Relaxed structures: In0.1875Al0.125Ga0.6875As/In0.1875Al0.5Ga0.3125As0.3125P0.6875 on GaAs(001)

Each layer is strained to the substrate's lattice, and an alloy is one quasirandom cell.

Bulk In0.1875Al0.5Ga0.3125As0.3125P0.6875, strained in its (001) plane (8 Al, 5 As, 5 Ga, 3 In and 11 P atoms), relaxed in r2SCAN+rVV10:
32
Lattice="7.9917 0 0 0 7.9917 0 0 0 11.0768" pbc="T T T"
Al 0.006 4.04 0.731
Al 4.039 7.989 0.745
In 7.951 7.951 0.692
Al 3.993 3.998 0.769
P 1.991 4 2.059
P 6.003 4.005 2.064
As 2.078 7.988 2.2
P 5.91 7.989 2.208
Al 2.002 2.096 3.48
Al 5.985 2.052 3.453
Ga 2.006 5.895 3.481
Al 5.979 5.945 3.457
P 3.997 2.124 4.784
P 7.988 2.113 4.762
P 3.995 5.87 4.783
P 7.989 5.883 4.764
In 0.041 0 6.167
Ga -0.001 3.999 6.214
Al 3.997 4.005 6.223
In 3.957 7.983 6.179
P 2.003 4.002 7.562
P 5.989 4.001 7.553
P 1.991 7.983 7.748
As 6.002 7.981 7.749
Ga 2.01 2.041 8.954
Al 5.98 2.091 8.974
Ga 1.974 5.945 8.988
Ga 6.023 5.891 9.008
As 0 2.12 10.33
P 0.004 5.872 10.326
As 3.997 2.021 10.412
As 3.999 5.969 10.411

A superlattice of the two layers (16 Al, 30 As, 23 Ga, 9 In and 18 P atoms), relaxed in r2SCAN:
96
Lattice="7.9917 0 0 0 7.9917 0 0 0 34.0537" pbc="T T T"
In 3.993 0.01 0.709
In 7.989 0.004 0.702
Ga 4.002 3.996 0.745
Ga 7.979 3.999 0.677
As 1.966 3.996 2.138
As 6.02 3.997 2.156
As 1.992 0.005 2.337
As 5.994 0.005 2.339
Ga 1.971 2.054 3.648
Ga 1.972 5.943 3.643
Ga 6.015 2.05 3.655
Ga 6.012 5.947 3.65
As 3.991 2.102 5.02
As 3.991 5.894 5.017
As 7.991 2.006 5.115
As 7.989 5.987 5.109
In 3.992 0.001 6.543
Ga 0 3.999 6.529
Ga 3.995 3.999 6.526
Al -0.001 7.989 6.551
As 1.997 3.988 7.942
As 5.994 3.996 7.942
As 6.088 0 8.079
As 1.897 7.99 8.081
Al 1.98 2.041 9.424
Ga 6.013 2.048 9.428
Ga 1.98 5.938 9.42
Ga 6.012 5.943 9.425
As 3.993 2.082 10.807
As 3.995 5.913 10.81
As 0.006 2.109 10.86
As 0.002 5.885 10.86
Ga 3.995 3.996 12.316
In 0.002 0.001 12.372
In 4 0.002 12.36
Ga 0.004 3.997 12.396
As 2.033 3.996 13.801
As 5.963 3.997 13.784
As 2.007 0 13.999
As 5.992 0 13.996
Ga 2.03 2.045 15.312
Ga 5.972 2.055 15.295
Ga 2.032 5.947 15.312
Ga 5.972 5.937 15.295
As 7.989 2.118 16.667
As 7.989 5.872 16.667
As 4.01 2.013 16.773
As 4.012 5.976 16.773
Al 4.007 3.995 18.202
Al 7.987 3.995 18.201
Al 4.046 7.989 18.194
In 7.952 7.991 18.16
P 2.001 3.986 19.504
P 5.995 3.992 19.529
As 2.088 0 19.656
P 5.906 0 19.671
Al 5.976 2.047 20.923
Al 2.013 2.094 20.944
Ga 2.008 5.887 20.93
Al 5.979 5.941 20.914
P -0.001 2.113 22.22
P -0.001 5.881 22.22
P 3.995 5.867 22.243
P 3.996 2.121 22.262
In 0.039 -0.001 23.628
In 3.958 7.977 23.65
Ga 0 3.998 23.675
Al 3.996 4.006 23.693
P 2.001 4.004 25.03
P 5.99 4.001 25.023
P 1.988 7.983 25.216
As 6.004 7.98 25.221
Ga 2.008 2.042 26.425
Al 5.981 2.092 26.448
Ga 1.969 5.947 26.46
Ga 6.025 5.888 26.485
As 0 2.122 27.81
P 0.004 5.873 27.807
As 3.995 2.025 27.885
As 3.995 5.968 27.884
Al 0.009 4.042 29.293
Al 3.987 4 29.324
Al 4.037 7.99 29.291
In 7.951 7.953 29.252
P 1.991 4.005 30.632
P 5.999 4.008 30.616
As 2.085 7.989 30.756
P 5.899 7.989 30.759
Al 2.002 2.091 32.044
Al 5.979 2.054 31.999
Al 5.97 5.946 32.012
Ga 2.013 5.904 32.056
P 4.002 2.125 33.345
P 7.977 2.098 33.31
P 7.977 5.902 33.317
P 4.004 5.878 33.368
